Relaxed crystal structures

CsNb3Sb5 (P6/mmm), relaxed in r2SCAN+rVV10:
{"group": "P6/mmm", "cell": {"a": 5.781, "c": 9.143}, "sites": [["Cs", "1a", 0, 0, 0], ["Nb", "3g", 0.5, 0, 0.5], ["Sb", "1b", 0, 0, 0.5], ["Sb", "4h", "1/3", "2/3", 0.7577]]}

CsV6Sn2Sb4 (C2/m), relaxed in r2SCAN+rVV10:
{"group": "C2/m", "cell": {"a": 9.662, "b": 5.45, "c": 12.161, "beta": 106.41}, "sites": [["Cs", "2a", 0, 0, 0], ["V", "4i", 0.3654, 0, 0.6042], ["V", "8j", 0.1007, 0.2531, 0.5973], ["Sn", "4i", 0.1432, 0, 0.3971], ["Sb", "4i", 0.256, 0, 0.7919], ["Sb", "4i", 0.4046, 0, 0.2042]]}

CsV6Sb6 (C2/m), relaxed in r2SCAN+rVV10:
{"group": "C2/m", "cell": {"a": 9.537, "b": 5.459, "c": 12.257, "beta": 105.53}, "sites": [["Cs", "2a", 0, 0, 0], ["V", "4i", 0.3682, 0, 0.6047], ["V", "8j", 0.1055, 0.2598, 0.5987], ["Sb", "4i", 0.1415, 0, 0.4063], ["Sb", "4i", 0.2571, 0, 0.7902], ["Sb", "4i", 0.4026, 0, 0.2051]]}

CsNb4Si4Sb4 (Cmmm), relaxed in r2SCAN+rVV10:
{"group": "Cmmm", "cell": {"a": 5.016, "b": 25.588, "c": 5.018}, "sites": [["Cs", "2a", 0, 0, 0], ["Nb", "4i", 0, 0.1732, 0], ["Nb", "4j", 0, 0.3274, 0.5], ["Si", "8m", 0.25, 0.25, 0.2502], ["Sb", "4j", 0, 0.1182, 0.5], ["Sb", "4i", 0, 0.3818, 0]]}

CsTi2Nb4Sb6 (C2/m), relaxed in r2SCAN+rVV10:
{"group": "C2/m", "cell": {"a": 10.077, "b": 5.694, "c": 12.327, "beta": 106.99}, "sites": [["Cs", "2a", 0, 0, 0], ["Ti", "4i", 0.3638, 0, 0.6172], ["Nb", "8j", 0.1072, 0.2518, 0.6086], ["Sb", "4i", 0.1444, 0, 0.4015], ["Sb", "4i", 0.2631, 0, 0.808], ["Sb", "4i", 0.4029, 0, 0.1904]]}

Ti4Ge4Sb3Te (P4/nmm), relaxed in r2SCAN+rVV10:
{"group": "P4/nmm", "origin": 2, "cell": {"a": 3.676, "c": 33.905}, "sites": [["Ti", "2c", 0.25, 0.25, 0.1959], ["Ti", "2c", 0.25, 0.25, 0.4387], ["Ti", "2c", 0.25, 0.25, 0.6812], ["Ti", "2c", 0.25, 0.25, 0.9237], ["Ge", "4f", 0.75, 0.25, 0.1367], ["Ge", "4f", 0.75, 0.25, 0.3787], ["Te", "2c", 0.25, 0.25, 0.0416], ["Sb", "2c", 0.25, 0.25, 0.2855], ["Sb", "2c", 0.25, 0.25, 0.528], ["Sb", "2c", 0.25, 0.25, 0.7704]]}

CsTi10Ge10Sb10 (I4/mmm), relaxed in r2SCAN+rVV10:
{"group": "I4/mmm", "cell": {"a": 3.683, "c": 90.385}, "sites": [["Cs", "2a", 0, 0, 0], ["Ti", "4e", 0, 0, 0.0455], ["Ti", "4e", 0, 0, 0.1367], ["Ti", "4e", 0, 0, 0.2275], ["Ti", "4e", 0, 0, 0.3184], ["Ti", "4e", 0, 0, 0.4094], ["Ge", "8g", 0, 0.5, 0.0682], ["Ge", "8g", 0, 0.5, 0.1591], ["Ge", "4d", 0, 0.5, 0.25], ["Sb", "4e", 0, 0, 0.1032], ["Sb", "4e", 0, 0, 0.194], ["Sb", "4e", 0, 0, 0.2849], ["Sb", "4e", 0, 0, 0.3758], ["Sb", "4e", 0, 0, 0.4677]]}

NaNbSiSb (P4/nmm), relaxed in r2SCAN+rVV10:
{"group": "P4/nmm", "origin": 2, "cell": {"a": 3.582, "c": 13.778}, "sites": [["Si", "2a", 0.75, 0.25, 0], ["Nb", "2c", 0.25, 0.25, 0.1424], ["Sb", "2c", 0.25, 0.25, 0.7584], ["Na", "2c", 0.25, 0.25, 0.3899]]}

NaHf5Ge5Sb5 (P4/nmm), relaxed in r2SCAN+rVV10:
{"group": "P4/nmm", "origin": 2, "cell": {"a": 3.789, "c": 46.417}, "sites": [["Na", "2c", 0.25, 0.25, 0.4813], ["Hf", "2c", 0.25, 0.25, 0.0459], ["Hf", "2c", 0.25, 0.25, 0.2304], ["Hf", "2c", 0.25, 0.25, 0.414], ["Hf", "2c", 0.25, 0.25, 0.6769], ["Hf", "2c", 0.25, 0.25, 0.8614], ["Ge", "2a", 0.75, 0.25, 0], ["Ge", "4f", 0.75, 0.25, 0.1844], ["Ge", "4f", 0.75, 0.25, 0.3688], ["Sb", "2c", 0.25, 0.25, 0.1129], ["Sb", "2c", 0.25, 0.25, 0.2974], ["Sb", "2c", 0.25, 0.25, 0.5563], ["Sb", "2c", 0.25, 0.25, 0.7441], ["Sb", "2c", 0.25, 0.25, 0.9285]]}

NaTiSiSb (P4/nmm), relaxed in r2SCAN+rVV10:
{"group": "P4/nmm", "origin": 2, "cell": {"a": 3.554, "c": 13.759}, "sites": [["Si", "2a", 0.75, 0.25, 0], ["Ti", "2c", 0.25, 0.25, 0.1431], ["Sb", "2c", 0.25, 0.25, 0.7589], ["Na", "2c", 0.25, 0.25, 0.3901]]}

NaNb6Ge6Sb6 (P4/nmm), relaxed in r2SCAN+rVV10:
{"group": "P4/nmm", "origin": 2, "cell": {"a": 3.711, "c": 54.105}, "sites": [["Na", "2c", 0.25, 0.25, 0.4767], ["Nb", "2c", 0.25, 0.25, 0.1134], ["Nb", "2c", 0.25, 0.25, 0.2655], ["Nb", "2c", 0.25, 0.25, 0.4169], ["Nb", "2c", 0.25, 0.25, 0.6572], ["Nb", "2c", 0.25, 0.25, 0.8092], ["Nb", "2c", 0.25, 0.25, 0.9613], ["Ge", "4f", 0.75, 0.25, 0.0761], ["Ge", "4f", 0.75, 0.25, 0.2282], ["Ge", "4f", 0.75, 0.25, 0.3804], ["Sb", "2c", 0.25, 0.25, 0.0172], ["Sb", "2c", 0.25, 0.25, 0.1693], ["Sb", "2c", 0.25, 0.25, 0.3215], ["Sb", "2c", 0.25, 0.25, 0.5587], ["Sb", "2c", 0.25, 0.25, 0.7127], ["Sb", "2c", 0.25, 0.25, 0.8651]]}

NaNb6Ge6Sb6 (P4/nmm), relaxed in r2SCAN:
{"group": "P4/nmm", "origin": 2, "cell": {"a": 3.723, "c": 54.852}, "sites": [["Na", "2c", 0.25, 0.25, 0.4727], ["Nb", "2c", 0.25, 0.25, 0.1121], ["Nb", "2c", 0.25, 0.25, 0.2625], ["Nb", "2c", 0.25, 0.25, 0.4124], ["Nb", "2c", 0.25, 0.25, 0.6609], ["Nb", "2c", 0.25, 0.25, 0.8112], ["Nb", "2c", 0.25, 0.25, 0.9617], ["Ge", "4f", 0.75, 0.25, 0.0752], ["Ge", "4f", 0.75, 0.25, 0.2257], ["Ge", "4f", 0.75, 0.25, 0.3763], ["Sb", "2c", 0.25, 0.25, 0.017], ["Sb", "2c", 0.25, 0.25, 0.1675], ["Sb", "2c", 0.25, 0.25, 0.318], ["Sb", "2c", 0.25, 0.25, 0.5637], ["Sb", "2c", 0.25, 0.25, 0.7159], ["Sb", "2c", 0.25, 0.25, 0.8666]]}

NaTa7Ge7Sb7 (P4/nmm), relaxed in r2SCAN+rVV10:
{"group": "P4/nmm", "origin": 2, "cell": {"a": 3.717, "c": 62.383}, "sites": [["Na", "2c", 0.25, 0.25, 0.4768], ["Ta", "2c", 0.25, 0.25, 0.0321], ["Ta", "2c", 0.25, 0.25, 0.1629], ["Ta", "2c", 0.25, 0.25, 0.2937], ["Ta", "2c", 0.25, 0.25, 0.4239], ["Ta", "2c", 0.25, 0.25, 0.6398], ["Ta", "2c", 0.25, 0.25, 0.7706], ["Ta", "2c", 0.25, 0.25, 0.9013], ["Ge", "2a", 0.75, 0.25, 0], ["Ge", "4f", 0.75, 0.25, 0.1308], ["Ge", "4f", 0.75, 0.25, 0.2616], ["Ge", "4f", 0.75, 0.25, 0.3925], ["Sb", "2c", 0.25, 0.25, 0.0802], ["Sb", "2c", 0.25, 0.25, 0.211], ["Sb", "2c", 0.25, 0.25, 0.3419], ["Sb", "2c", 0.25, 0.25, 0.5551], ["Sb", "2c", 0.25, 0.25, 0.6877], ["Sb", "2c", 0.25, 0.25, 0.8187], ["Sb", "2c", 0.25, 0.25, 0.9495]]}

NaTa6Nb2Ge8Sb8 (P4/nmm), relaxed in r2SCAN+rVV10:
{"group": "P4/nmm", "origin": 2, "cell": {"a": 3.72, "c": 69.933}, "sites": [["Na", "2c", 0.25, 0.25, 0.4828], ["Nb", "2c", 0.25, 0.25, 0.4369], ["Nb", "2c", 0.25, 0.25, 0.6204], ["Ta", "2c", 0.25, 0.25, 0.087], ["Ta", "2c", 0.25, 0.25, 0.2036], ["Ta", "2c", 0.25, 0.25, 0.3202], ["Ta", "2c", 0.25, 0.25, 0.7371], ["Ta", "2c", 0.25, 0.25, 0.8537], ["Ta", "2c", 0.25, 0.25, 0.9703], ["Ge", "4f", 0.75, 0.25, 0.0583], ["Ge", "4f", 0.75, 0.25, 0.1749], ["Ge", "4f", 0.75, 0.25, 0.2916], ["Ge", "4f", 0.75, 0.25, 0.4087], ["Sb", "2c", 0.25, 0.25, 0.0133], ["Sb", "2c", 0.25, 0.25, 0.1299], ["Sb", "2c", 0.25, 0.25, 0.2465], ["Sb", "2c", 0.25, 0.25, 0.3633], ["Sb", "2c", 0.25, 0.25, 0.5442], ["Sb", "2c", 0.25, 0.25, 0.6631], ["Sb", "2c", 0.25, 0.25, 0.7801], ["Sb", "2c", 0.25, 0.25, 0.8967]]}

NaNb6Ge6Sb6 (I4/mmm), relaxed in r2SCAN+rVV10:
{"group": "I4/mmm", "cell": {"a": 3.697, "c": 55.204}, "sites": [["Na", "2a", 0, 0, 0], ["Nb", "4e", 0, 0, 0.0645], ["Nb", "4e", 0, 0, 0.2134], ["Nb", "4e", 0, 0, 0.3627], ["Ge", "8g", 0, 0.5, 0.1004], ["Ge", "4d", 0, 0.5, 0.25], ["Sb", "4e", 0, 0, 0.1583], ["Sb", "4e", 0, 0, 0.308], ["Sb", "4e", 0, 0, 0.4592]]}

NaNb6Ge6Sb6 (Amm2), relaxed in r2SCAN+rVV10:
{"group": "Amm2", "cell": {"a": 3.7, "b": 3.699, "c": 55.544}, "sites": [["Na", "2a", 0, 0, 0.0035], ["Nb", "2a", 0, 0, 0.0657], ["Nb", "2a", 0, 0, 0.2136], ["Nb", "2a", 0, 0, 0.3619], ["Nb", "2b", 0.5, 0, 0.6381], ["Nb", "2b", 0.5, 0, 0.7864], ["Nb", "2b", 0.5, 0, 0.9344], ["Ge", "2b", 0.5, 0, 0.1014], ["Ge", "2b", 0.5, 0, 0.25], ["Ge", "2b", 0.5, 0, 0.3985], ["Ge", "2a", 0, 0, 0.6014], ["Ge", "2a", 0, 0, 0.75], ["Ge", "2a", 0, 0, 0.8985], ["Sb", "2a", 0, 0, 0.1589], ["Sb", "2a", 0, 0, 0.3076], ["Sb", "2a", 0, 0, 0.4574], ["Sb", "2b", 0.5, 0, 0.5419], ["Sb", "2b", 0.5, 0, 0.6923], ["Sb", "2b", 0.5, 0, 0.841]]}
